Relaxed structures from a DFT study of one CO2 molecule in organosilicate glass (SiCOH) with one methyl group to each Si (modelled as Si22C22O33H66)

They can include metastable forms, forms that only their symmetry keeps from distorting, and reference structures, such as a clean host or a free molecule. Many lattices were held, and may come from another functional. Learned potentials proposed many of the starting structures, and made any amorphous part.

A cell of the film with one added CO2 (23 C, 66 H, 35 O and 22 Si atoms), relaxed in r2SCAN+rVV10:
146
Lattice="12.3945 -0.1529 0.0934 -0.1521 12.0076 0.1371 0.0972 0.1353 11.3159" pbc="T T T"
H 4.555 3.803 0.167
H 4.979 2.09 0.284
H 11.377 10.901 0.302
C 5.39 11.049 0.348
H 11.804 2.744 0.371
H 5.08 10.001 0.43
H 1.118 0.737 0.499
H 6.22 3.336 0.511
Si 0.068 5.246 0.511
Si 7.231 11.222 0.46
H 7.59 1.647 0.612
C 5.176 3.08 0.706
C 5.749 6.714 0.749
H 4.707 6.389 0.862
H 9.192 3.392 1.037
H 9.793 7.215 0.99
H 2.511 1.666 1.061
H 8.477 5.008 1.078
C 9.173 8.112 1.083
C 0.821 8.768 1.14
H 1.295 9.754 1.141
H 2.455 11.905 1.11
C 1.948 0.739 1.212
H 4.907 11.612 1.155
O 1.498 5.019 1.259
H 6.386 5.987 1.264
H 5.846 7.668 1.28
H 12.167 8.749 1.517
H 9.768 8.877 1.591
C 8.857 4.193 1.704
O 11.368 5.483 1.749
H 8.331 7.884 1.746
H 1.302 8.161 1.915
O 7.695 10.87 1.983
H 8.033 3.819 2.318
H 3.928 8.887 2.38
Si 4.76 3.168 2.496
O 3.298 3.836 2.699
Si 10.253 4.809 2.73
Si 2.132 4.942 2.741
H 9.163 1.548 2.793
Si 1.301 0.646 2.933
O 2.739 6.384 3.13
O 4.7 1.691 3.184
O 0.472 2.002 3.25
O 9.992 10.615 3.249
O 0.156 11.383 3.213
O 5.855 4.065 3.302
Si 8.468 11.2 3.363
C 3.978 8.904 3.473
C 8.624 1 3.572
H 7.603 1.396 3.627
O 10.93 3.586 3.568
H 11.583 8.066 3.565
O 1.022 4.52 3.837
O 9.782 5.954 3.777
H 4.96 9.301 3.753
H 3.21 9.598 3.832
O 2.51 0.45 4.013
Si 3.72 7.209 4.138
Si 11.368 10.478 4.118
Si 12.369 3.14 4.189
O 5.144 6.424 4.256
C 11.818 8.715 4.413
Si 3.87 1.187 4.508
H 9.127 1.225 4.519
H 0.494 8.777 4.536
Si 5.925 5.049 4.591
O 7.685 10.412 4.56
O 8.301 7.861 4.77
O 7.47 5.348 4.886
Si 8.769 6.322 4.989
H 5.131 11.223 5.082
H 11.271 8.326 5.277
O 3.423 2.495 5.376
C 4.933 0.081 5.513
O 11.124 11.256 5.545
O 3.031 7.257 5.607
Si 7.976 9.21 5.617
H 5.821 0.628 5.852
O 5.269 4.328 5.886
C 12.212 2.753 5.976
H 11.421 2.01 6.119
H 0.143 6.304 6.091
H 5.653 8.636 6.186
H 0.753 2.483 6.261
Si 3.905 3.624 6.442
O 2.744 4.755 6.513
O 9.303 9.58 6.489
H 4.244 11.729 6.534
H 11.977 3.642 6.57
C 9.541 6.095 6.645
H 10.048 5.127 6.722
C 6.546 8.955 6.734
H 8.851 0.583 6.802
Si 2.459 6.328 6.823
H 10.278 6.872 6.863
Si 10.338 10.77 6.89
C 0.656 6.6 7.013
O 7.659 2.907 7.142
H 0.431 7.655 7.201
H 3.799 9.626 7.225
H 6.3 9.86 7.299
H 8.784 6.149 7.437
C 9.559 0.156 7.52
H 6.785 8.178 7.467
H 0.244 6.021 7.847
H 10.227 0.949 7.872
H 2.17 9.689 7.919
O 11.442 10.164 7.918
C 8.451 3.162 7.962
C 4.145 2.821 8.086
H 3.423 2.003 8.194
H 5.151 2.402 8.191
O 3.291 6.729 8.164
C 3.235 9.602 8.16
H 6.538 5.607 8.28
H 8.832 11.793 8.515
O 9.246 3.411 8.783
H 3.517 10.476 8.758
H 3.975 3.521 8.908
Si 3.569 8.047 9.089
C 6.36 5.44 9.348
H 5.436 4.866 9.435
Si 11.397 9.753 9.493
O 5.103 7.999 9.6
O 0.305 8.978 9.658
H 7.179 4.833 9.751
O 10.038 8.904 9.751
O 7.697 7.78 10.055
H 7.642 1.363 10.211
H 0.5 3.561 10.225
H -0.041 12.004 10.216
Si 6.254 7.044 10.264
H 11.186 3.867 10.395
O 2.607 7.946 10.401
H 10.586 11.903 10.356
C 11.457 11.269 10.547
Si 8.744 8.818 10.733
H 5.112 11.563 10.707
O 0.324 6.635 10.813
Si 1.044 8.098 10.812
O 8.06 10.3 10.769
C 12.087 3.71 10.995
H 9.132 1.134 11.143
C 8.04 1.059 11.187

A cell of the film with one added CO2 (23 C, 66 H, 35 O and 22 Si atoms), relaxed in r2SCAN+rVV10:
146
Lattice="12.3945 -0.1529 0.0934 -0.1521 12.0076 0.1371 0.0972 0.1353 11.3159" pbc="T T T"
H 4.516 3.66 0.205
H 5.112 10.055 0.262
H 11.418 10.846 0.28
C 5.438 11.102 0.257
H 5.081 1.999 0.407
H 11.772 2.689 0.439
H 1.159 0.724 0.485
Si 0.038 5.199 0.539
Si 7.277 11.223 0.454
H 7.662 1.649 0.597
H 6.211 3.354 0.593
C 5.789 6.599 0.745
C 5.188 3.02 0.786
H 4.757 6.24 0.848
H 9.816 7.197 1.002
H 2.501 1.712 1.071
H 9.156 3.393 1.085
H 8.477 5.026 1.079
C 9.193 8.093 1.088
C 0.891 8.719 1.082
H 1.42 9.677 1.053
H 4.928 11.619 1.078
C 1.965 0.77 1.225
H 2.504 11.952 1.163
O 1.487 4.977 1.256
H 6.443 5.909 1.285
H 5.844 7.57 1.253
H 12.251 8.768 1.466
H 9.788 8.864 1.589
C 8.828 4.216 1.729
O 11.36 5.46 1.788
H 8.354 7.87 1.755
H 1.344 8.105 1.867
O 7.653 10.844 1.997
H 4.037 8.747 2.188
H 7.985 3.872 2.335
Si 4.742 3.144 2.568
O 3.257 3.775 2.737
Si 2.114 4.909 2.745
H 9.116 1.568 2.752
Si 10.219 4.825 2.767
Si 1.263 0.683 2.925
O 2.758 6.342 3.106
O 0.381 2.018 3.201
O 9.974 10.653 3.232
O 0.146 11.394 3.178
O 4.701 1.686 3.294
C 4.072 8.848 3.277
O 5.806 4.083 3.366
Si 8.445 11.217 3.359
C 8.588 1.023 3.539
H 11.552 8.082 3.458
H 5.063 9.231 3.546
H 7.563 1.41 3.596
O 10.864 3.607 3.634
H 3.323 9.593 3.567
O 0.973 4.519 3.819
O 9.745 5.992 3.785
O 2.432 0.536 4.05
Si 3.716 7.231 4.08
Si 11.36 10.48 4.08
Si 12.322 3.141 4.19
C 11.793 8.706 4.322
O 5.087 6.405 4.391
H 0.467 8.751 4.446
H 9.097 1.266 4.478
Si 3.823 1.179 4.586
O 7.684 10.457 4.586
Si 5.908 5.043 4.671
O 8.23 7.885 4.752
O 7.454 5.365 4.925
Si 8.74 6.362 5.006
H 4.898 11.087 5.086
H 11.238 8.301 5.173
O 3.441 2.465 5.514
O 2.937 7.47 5.49
O 11.146 11.221 5.531
Si 7.958 9.232 5.621
C 4.65 11.971 5.68
H 5.745 0.411 5.875
C 12.236 2.725 5.974
O 5.325 4.261 5.981
H 0.086 6.339 6.008
H 11.452 1.979 6.137
H 0.793 2.454 6.217
O 2.777 4.922 6.168
H 5.636 8.707 6.212
Si 3.842 3.726 6.452
O 9.312 9.555 6.471
H 12.013 3.607 6.583
H 4.1 11.65 6.569
C 9.541 6.208 6.654
Si 2.426 6.439 6.653
H 8.848 0.487 6.753
H 10.043 5.244 6.765
H 10.273 7.003 6.82
C 6.538 9.004 6.756
C 0.624 6.637 6.914
Si 10.36 10.733 6.873
O 8.414 3.294 7.036
H 0.371 7.681 7.131
H 3.865 9.642 7.315
H 6.317 9.915 7.322
C 9.57 0.12 7.491
C 7.555 2.641 7.48
H 8.796 6.288 7.454
H 6.765 8.221 7.486
H 10.202 0.956 7.804
H 0.265 6.031 7.753
O 6.712 1.964 7.927
O 11.456 10.11 7.898
O 3.284 6.733 8.005
H 2.258 9.737 8.049
C 3.727 3.255 8.226
H 6.595 5.482 8.284
C 3.321 9.582 8.259
H 2.755 2.77 8.375
H 8.854 11.767 8.496
H 4.503 2.563 8.556
H 3.748 4.148 8.857
H 3.663 10.398 8.906
Si 3.589 7.946 9.055
C 6.565 5.318 9.368
Si 11.421 9.691 9.472
H 5.774 4.592 9.57
O 5.111 7.787 9.572
O 0.318 8.892 9.618
H 7.52 4.87 9.67
O 10.052 8.863 9.747
O 7.699 7.765 10.069
H 7.932 1.336 10.211
H 0.045 11.909 10.201
H 0.408 3.501 10.251
Si 6.313 6.923 10.263
O 2.597 7.769 10.336
H 10.673 11.87 10.317
H 11.097 3.807 10.491
C 11.519 11.207 10.523
H 5.206 11.681 10.626
Si 8.762 8.793 10.737
O 0.277 6.57 10.817
Si 1.051 8.005 10.771
O 8.104 10.285 10.778
C 12.024 3.653 11.053
C 8.183 1.039 11.235
H 9.273 1.069 11.345

A cell of the film with one added CO2 (23 C, 66 H, 35 O and 22 Si atoms), relaxed in r2SCAN+rVV10:
146
Lattice="12.3945 -0.1529 0.0934 -0.1521 12.0076 0.1371 0.0972 0.1353 11.3159" pbc="T T T"
H 9.001 0.983 0.152
H 5.028 2.059 0.249
H 12.002 2.879 0.358
H 6.123 3.443 0.389
C 5.303 11.099 0.432
H 1.192 0.583 0.465
Si 0.156 5.421 0.5
H 4.962 10.059 0.499
H 11.136 10.807 0.51
C 5.118 3.082 0.624
Si 7.146 11.216 0.553
H 7.484 1.633 0.765
C 5.634 6.741 0.752
H 9.233 3.55 0.918
H 4.585 6.433 0.86
H 2.629 1.45 1.014
H 9.752 7.242 0.987
H 8.484 5.148 1.05
C 9.103 8.114 1.105
C 2 0.574 1.202
H 6.26 5.981 1.232
C 0.682 8.884 1.166
H 1.029 9.919 1.214
H 2.458 11.69 1.167
H 4.835 11.669 1.244
O 1.587 5.247 1.258
H 5.756 7.671 1.319
C 8.903 4.316 1.628
H 12.027 8.713 1.566
H 9.674 8.885 1.631
O 11.427 5.625 1.717
H 8.271 7.842 1.762
H 1.252 8.301 1.9
O 7.598 10.794 2.066
H 8.104 3.893 2.244
Si 4.754 3.197 2.426
H 4.04 8.96 2.586
O 3.355 3.972 2.674
Si 10.317 4.887 2.657
Si 2.188 5.072 2.746
H 9.102 1.5 2.84
Si 1.313 0.644 2.908
O 4.611 1.724 3.107
O 0.605 2.091 3.095
O 5.928 4.005 3.216
O 2.78 6.488 3.234
O 9.944 10.594 3.275
O 0.065 11.487 3.267
O 11 3.599 3.386
Si 8.41 11.15 3.418
C 8.544 0.956 3.609
H 7.52 1.348 3.626
H 11.604 8.111 3.663
C 4.139 8.911 3.675
O 1.056 4.591 3.795
O 9.888 5.966 3.788
H 5.144 9.262 3.932
O 2.486 0.447 4.028
Si 0.028 3.331 3.964
H 3.408 9.604 4.106
O 5.235 6.337 4.245
Si 3.847 7.188 4.245
Si 11.313 10.525 4.167
Si 3.854 1.205 4.468
Si 6.028 4.958 4.527
C 11.852 8.79 4.483
H 0.541 8.902 4.55
H 9.015 1.194 4.568
O 7.678 10.351 4.64
O 7.579 5.248 4.793
O 8.3 7.791 4.785
H 5.182 11.274 4.895
Si 8.831 6.269 4.981
C 4.992 0.094 5.383
O 3.435 2.5 5.373
H 11.365 8.401 5.382
O 11.004 11.303 5.581
H 5.884 0.651 5.692
O 3.235 7.154 5.747
Si 7.986 9.121 5.664
C 12.208 2.749 5.825
O 5.418 4.195 5.819
H 11.54 1.887 5.919
H 0.332 6.142 5.994
H 0.772 2.635 6.188
H 5.688 8.478 6.298
H 11.789 3.594 6.381
H 4.366 11.686 6.414
Si 4.082 3.52 6.471
O 9.331 9.477 6.52
C 9.56 6.024 6.65
O 3.002 4.691 6.772
H 9.923 4.999 6.77
H 10.389 6.71 6.842
C 6.58 8.855 6.808
Si 2.587 6.257 6.947
Si 10.167 10.826 6.901
H 8.012 11.983 6.888
H 9.451 1.134 7.026
C 0.759 6.427 6.961
H 3.747 9.596 7.094
H 0.477 7.466 7.168
C 9.113 0.126 7.277
H 6.31 9.77 7.345
H 8.809 6.196 7.43
H 6.871 8.122 7.566
H 5.166 1.732 7.744
H 0.31 5.807 7.744
H 2.145 9.781 7.831
C 4.495 2.561 7.988
C 3.215 9.68 8.044
O 11.243 10.457 8.055
H 6.249 5.763 8.222
O 3.228 6.812 8.333
H 8.903 0.076 8.352
H 3.581 2.134 8.416
H 3.542 10.596 8.549
O 11.518 1.74 8.735
C 10.588 2.445 8.756
O 9.653 3.149 8.773
H 4.982 3.167 8.753
Si 3.522 8.215 9.118
C 6.084 5.566 9.287
H 5.092 5.115 9.379
H 6.835 4.84 9.616
Si 11.241 9.888 9.578
O 5.048 8.19 9.658
O 0.193 9.149 9.658
O 9.929 8.948 9.768
H 0.549 3.78 10.145
O 7.622 7.774 10.089
Si 6.135 7.127 10.273
H 7.736 1.394 10.362
O 2.551 8.269 10.424
H 11.237 4.046 10.51
H 10.326 11.884 10.635
H 12.089 11.933 10.622
O 0.37 6.785 10.771
Si 0.977 8.3 10.806
Si 8.65 8.832 10.766
O 7.941 10.302 10.829
C 11.226 11.282 10.784
H 5.036 11.633 10.794
C 12.2 3.873 11.001
C 8.009 1.057 11.368
H 4.502 3.84 11.39

A cell of the film with one added CO2 (23 C, 66 H, 35 O and 22 Si atoms), relaxed in r2SCAN+rVV10:
146
Lattice="12.3945 -0.1529 0.0934 -0.1521 12.0076 0.1371 0.0972 0.1353 11.3159" pbc="T T T"
H 4.468 3.757 0.107
H 4.925 2.051 0.23
H 11.252 10.887 0.341
H 12.249 2.643 0.424
H 6.149 3.315 0.419
Si 0.187 5.207 0.428
C 5.337 11.125 0.413
H 1.191 0.566 0.471
H 4.988 10.088 0.486
Si 7.183 11.225 0.509
C 5.112 3.048 0.638
H 7.577 1.636 0.705
C 5.644 6.811 0.759
H 9.173 3.429 0.918
H 4.593 6.52 0.883
H 9.739 7.198 0.922
H 2.643 1.418 1.009
H 8.412 5.026 1.073
C 9.114 8.088 1.051
C 2.003 0.552 1.204
H 6.264 6.046 1.239
C 0.616 8.653 1.165
H 0.94 9.696 1.233
H 2.446 11.656 1.174
H 4.886 11.698 1.231
O 1.582 5.111 1.265
H 5.788 7.745 1.315
H 11.953 8.456 1.534
C 8.852 4.193 1.635
O 11.396 5.405 1.579
H 9.703 8.845 1.578
H 8.279 7.832 1.711
H 1.178 8.077 1.909
O 7.649 10.809 2.019
H 8.075 3.764 2.271
Si 4.756 3.147 2.442
H 3.848 8.902 2.515
Si 10.293 4.792 2.608
O 3.321 3.845 2.712
H 9.164 1.498 2.793
Si 2.166 4.96 2.757
Si 1.316 0.617 2.91
O 4.69 1.674 3.138
O 0.529 2.024 3.099
O 5.901 4.025 3.196
O 2.766 6.382 3.215
O 9.976 10.578 3.253
O 0.125 11.403 3.26
Si 8.448 11.157 3.379
O 10.95 3.561 3.45
C 8.607 0.962 3.569
H 7.587 1.364 3.595
O 9.89 5.974 3.65
C 4.017 8.875 3.596
H 11.558 8.055 3.694
O 1.024 4.513 3.811
H 5.03 9.248 3.782
O 2.495 0.477 4.03
Si 12.379 3.11 4.089
H 3.303 9.564 4.062
O 5.221 6.365 4.223
Si 3.797 7.155 4.209
Si 11.338 10.485 4.152
Si 3.891 1.173 4.483
H 9.093 1.197 4.522
Si 6.031 4.993 4.491
C 11.833 8.742 4.498
H 0.522 8.828 4.557
O 7.682 10.376 4.591
O 7.585 5.309 4.7
O 8.383 7.84 4.723
Si 8.865 6.298 4.868
H 5.09 11.152 4.946
C 4.964 0.011 5.413
O 3.518 2.478 5.391
H 11.346 8.386 5.41
Si 7.993 9.148 5.613
O 11.041 11.285 5.556
H 5.897 0.509 5.701
O 3.188 7.126 5.712
O 5.465 4.234 5.807
C 12.209 2.659 5.857
H 11.534 1.804 5.96
H 0.33 6.039 6.02
H 5.671 8.502 6.147
H 0.79 2.528 6.173
H 11.819 3.492 6.45
Si 4.153 3.522 6.47
C 9.593 5.997 6.531
O 9.288 9.546 6.517
H 4.318 11.663 6.458
H 9.858 4.94 6.648
H 10.479 6.605 6.728
C 6.557 8.821 6.704
H 8.673 0.525 6.801
O 3.04 4.664 6.763
Si 2.591 6.22 6.932
Si 10.262 10.794 6.905
C 0.761 6.35 6.977
H 3.704 9.604 7.135
H 0.46 7.387 7.169
H 8.849 6.252 7.296
H 6.295 9.704 7.295
H 6.809 8.03 7.418
C 9.427 0.158 7.506
H 5.297 1.768 7.732
H 10.045 1.009 7.81
H 0.339 5.734 7.778
H 2.073 9.698 7.825
O 11.385 10.24 7.943
C 4.611 2.583 7.986
C 3.139 9.649 8.07
H 6.316 5.686 8.29
O 3.25 6.79 8.302
H 3.714 2.136 8.43
H 8.746 11.797 8.531
H 3.407 10.575 8.593
H 5.095 3.202 8.742
O 9.064 3.683 9.079
Si 3.503 8.181 9.118
C 6.043 5.56 9.344
H 5.014 5.19 9.367
C 9.464 4.697 9.507
Si 11.312 9.774 9.501
O 5.04 8.204 9.631
O 9.933 8.949 9.716
O 0.191 8.957 9.655
H 6.69 4.789 9.775
O 9.874 5.697 9.946
O 7.612 7.787 10.04
H 7.764 1.386 10.296
H 0.903 3.498 10.267
Si 6.126 7.157 10.271
H 11.539 3.526 10.355
O 2.557 8.154 10.443
H 12.309 11.82 10.393
H 10.546 11.932 10.366
C 11.385 11.266 10.588
O 0.433 6.566 10.694
Si 8.661 8.826 10.719
Si 0.974 8.105 10.797
O 7.959 10.297 10.789
H 5.061 11.662 10.78
C 12.428 3.573 10.988
C 8.062 1.05 11.295
H 9.156 1.086 11.351

A cell of the film (22 C, 66 H, 33 O and 22 Si atoms), relaxed in r2SCAN+rVV10:
143
Lattice="12.3945 -0.1529 0.0934 -0.1521 12.0076 0.1371 0.0972 0.1353 11.3159" pbc="T T T"
H 4.583 3.801 0.139
H 5 2.087 0.256
H 11.345 10.909 0.327
C 5.397 11.121 0.329
H 11.799 2.752 0.357
H 5.06 10.08 0.385
H 1.123 0.709 0.481
H 6.244 3.327 0.495
Si 0.049 5.261 0.512
Si 7.239 11.235 0.483
H 7.625 1.649 0.674
C 5.197 3.075 0.681
C 5.74 6.702 0.731
H 4.693 6.392 0.845
H 2.531 1.616 1.042
H 9.78 7.208 0.978
H 9.177 3.446 1.06
C 9.161 8.105 1.08
C 0.817 8.767 1.136
H 1.288 9.755 1.145
H 4.912 11.682 1.137
H 2.444 11.854 1.1
C 1.951 0.7 1.196
O 1.488 5.016 1.238
H 8.448 5.056 1.153
H 6.368 5.962 1.239
H 5.853 7.652 1.268
H 12.165 8.742 1.522
H 9.76 8.866 1.591
H 8.322 7.875 1.744
C 8.85 4.231 1.751
O 11.37 5.503 1.765
H 1.304 8.154 1.902
O 7.658 10.832 2.009
H 8.042 3.835 2.371
H 3.966 8.863 2.357
Si 4.767 3.162 2.468
O 3.297 3.818 2.655
Si 2.14 4.933 2.713
H 9.15 1.531 2.787
Si 10.267 4.826 2.76
Si 1.302 0.636 2.917
O 2.764 6.369 3.099
O 4.709 1.686 3.16
O 0.493 2.008 3.214
O 0.14 11.391 3.225
O 5.85 4.067 3.279
O 9.979 10.614 3.251
Si 8.45 11.185 3.374
C 4.011 8.884 3.45
C 8.602 0.99 3.564
H 7.58 1.386 3.602
O 10.947 3.58 3.56
H 11.593 8.076 3.599
H 4.997 9.269 3.734
O 1.04 4.518 3.821
O 9.83 5.958 3.836
H 3.25 9.589 3.803
O 2.515 0.445 3.994
Si -0.004 3.287 4.078
Si 3.724 7.196 4.124
Si 11.35 10.489 4.131
O 5.135 6.398 4.294
C 11.809 8.732 4.446
Si 3.879 1.177 4.483
H 9.095 1.223 4.513
Si 5.942 5.029 4.582
H 0.483 8.806 4.585
O 7.683 10.406 4.585
O 8.322 7.859 4.807
O 7.487 5.344 4.85
Si 8.781 6.317 5.021
H 5.111 11.191 5.047
H 11.253 8.345 5.304
O 3.443 2.484 5.358
C 4.935 0.057 5.479
O 11.09 11.278 5.55
O 3.002 7.267 5.577
Si 7.974 9.208 5.647
H 5.837 0.585 5.808
O 5.336 4.263 5.879
C 12.251 2.734 5.956
H 11.492 1.958 6.096
H 0.148 6.248 6.095
H 0.81 2.504 6.238
H 5.651 8.615 6.187
Si 3.943 3.603 6.427
H 11.976 3.612 6.548
O 2.81 4.761 6.477
O 9.286 9.601 6.53
H 4.248 11.717 6.505
C 9.49 6.065 6.7
C 6.532 8.947 6.745
H 8.796 0.614 6.818
H 9.834 5.033 6.833
Si 2.475 6.322 6.801
H 10.331 6.734 6.897
Si 10.311 10.81 6.905
C 0.667 6.545 7.012
H 0.424 7.595 7.214
H 3.78 9.63 7.207
H 6.271 9.855 7.298
C 9.525 0.201 7.524
H 8.734 6.266 7.468
H 6.768 8.18 7.489
H 0.28 5.951 7.846
H 10.177 1.015 7.856
H 2.156 9.696 7.911
O 11.421 10.219 7.936
C 4.162 2.803 8.075
O 3.305 6.741 8.137
C 3.222 9.61 8.146
H 3.467 1.962 8.167
H 5.178 2.419 8.213
H 6.473 5.654 8.229
H 8.819 11.837 8.532
H 3.508 10.486 8.738
H 3.949 3.498 8.891
Si 3.56 8.056 9.075
C 6.329 5.463 9.299
H 5.403 4.894 9.399
Si 11.378 9.777 9.503
H 7.156 4.832 9.645
O 5.088 8.017 9.603
O 0.286 8.996 9.656
O 10.023 8.92 9.753
O 7.684 7.79 10.049
H 0.412 3.61 10.172
Si 6.242 7.049 10.247
H 7.862 1.39 10.271
H -0.051 12.01 10.253
H 11.1 3.897 10.447
O 2.584 7.943 10.376
H 10.576 11.923 10.372
C 11.439 11.281 10.572
Si 8.729 8.825 10.735
H 5.147 11.661 10.687
O 0.3 6.647 10.81
Si 1.027 8.109 10.801
O 8.048 10.307 10.784
C 12.036 3.735 10.993
C 8.131 1.06 11.28
H 9.223 1.093 11.37

A cell of the film (22 C, 66 H, 33 O and 22 Si atoms), relaxed in r2SCAN+rVV10:
143
Lattice="12.3945 -0.1529 0.0934 -0.1521 12.0076 0.1371 0.0972 0.1353 11.3159" pbc="T T T"
H 4.467 3.713 0.091
H 5.041 2.047 0.247
H 11.87 2.757 0.348
H 11.31 10.926 0.341
H 6.172 3.398 0.424
C 5.359 11.12 0.382
H 1.129 0.689 0.465
Si 0.088 5.274 0.489
H 5.025 10.078 0.455
Si 7.202 11.241 0.502
C 5.155 3.061 0.64
H 7.584 1.659 0.695
C 5.708 6.768 0.756
H 4.661 6.462 0.878
H 2.551 1.577 1.022
H 9.212 3.466 1.024
H 9.773 7.231 0.961
H 8.464 5.067 1.114
C 9.147 8.121 1.073
H 2.43 11.814 1.107
C 1.952 0.675 1.185
O 1.516 5.041 1.241
H 6.338 6.013 1.238
C 0.735 8.771 1.158
H 1.159 9.778 1.188
H 4.888 11.689 1.192
H 5.837 7.705 1.312
H 12.075 8.69 1.536
H 9.738 8.883 1.591
C 8.874 4.247 1.714
O 11.393 5.517 1.726
H 8.311 7.875 1.737
H 1.244 8.167 1.917
O 7.65 10.834 2.02
H 8.069 3.841 2.331
Si 4.768 3.161 2.437
H 3.935 8.911 2.47
O 3.326 3.859 2.667
Si 10.287 4.853 2.724
Si 2.155 4.958 2.72
H 9.16 1.521 2.79
Si 1.29 0.649 2.903
O 4.684 1.686 3.128
O 2.759 6.399 3.122
O 0.497 2.039 3.167
O 5.895 4.033 3.225
O 0.113 11.419 3.226
O 9.966 10.597 3.267
Si 8.442 11.182 3.385
O 10.959 3.614 3.543
C 8.611 0.988 3.572
H 7.594 1.396 3.612
C 4.019 8.881 3.562
H 11.603 8.082 3.653
O 1.058 4.53 3.829
O 9.857 6.003 3.784
H 5.017 9.25 3.825
O 2.491 0.465 3.992
H 3.275 9.572 3.972
Si 0.002 3.301 4.057
Si 11.342 10.503 4.144
O 5.17 6.362 4.24
Si 3.754 7.164 4.162
Si 3.871 1.181 4.462
H 9.111 1.22 4.518
Si 5.989 5 4.525
C 11.831 8.758 4.481
H 0.511 8.849 4.596
O 7.668 10.407 4.596
O 7.533 5.331 4.781
O 8.324 7.862 4.805
Si 8.807 6.322 4.981
H 5.081 11.174 4.954
C 4.939 0.033 5.413
O 3.464 2.485 5.357
H 11.3 8.38 5.361
O 3.086 7.147 5.64
O 11.073 11.304 5.555
H 5.863 0.539 5.716
Si 7.972 9.206 5.652
O 5.405 4.229 5.827
C 12.258 2.716 5.927
H 11.552 1.889 6.048
H 0.247 6.115 6.109
H 0.838 2.547 6.216
H 5.663 8.562 6.221
Si 4.065 3.534 6.449
H 11.918 3.565 6.527
O 9.286 9.607 6.529
H 4.279 11.684 6.45
O 2.952 4.686 6.695
C 9.519 6.034 6.653
H 8.74 0.603 6.805
H 9.831 4.99 6.769
C 6.541 8.93 6.762
Si 2.552 6.253 6.896
H 10.382 6.674 6.852
Si 10.29 10.832 6.907
C 0.731 6.43 7.04
H 0.462 7.476 7.225
H 3.735 9.642 7.173
H 6.261 9.842 7.299
H 8.773 6.248 7.428
C 9.484 0.216 7.511
H 6.807 8.187 7.52
H 10.124 1.049 7.819
H 5.151 1.781 7.762
H 0.329 5.836 7.868
H 2.113 9.719 7.883
O 11.402 10.261 7.947
C 4.458 2.598 7.986
C 3.181 9.657 8.115
H 6.318 5.723 8.245
O 3.314 6.794 8.226
H 3.542 2.152 8.391
H 8.793 11.861 8.532
H 3.459 10.562 8.667
H 4.911 3.215 8.763
Si 3.544 8.149 9.107
C 6.146 5.55 9.314
H 5.153 5.103 9.41
Si 11.345 9.807 9.509
O 5.071 8.159 9.647
H 6.891 4.83 9.667
O 0.245 9.017 9.663
O 9.984 8.954 9.742
O 7.662 7.798 10.053
H 0.481 3.615 10.162
H 7.788 1.401 10.289
Si 6.187 7.131 10.269
H 11.163 3.88 10.426
O 2.572 8.067 10.413
H 10.528 11.939 10.394
H 12.295 11.89 10.362
C 11.398 11.304 10.588
Si 8.7 8.845 10.734
H 5.09 11.647 10.742
O 0.346 6.654 10.782
Si 1.003 8.148 10.811
O 8.001 10.318 10.791
C 12.099 3.736 10.976
C 8.078 1.071 11.293
H 9.172 1.108 11.361
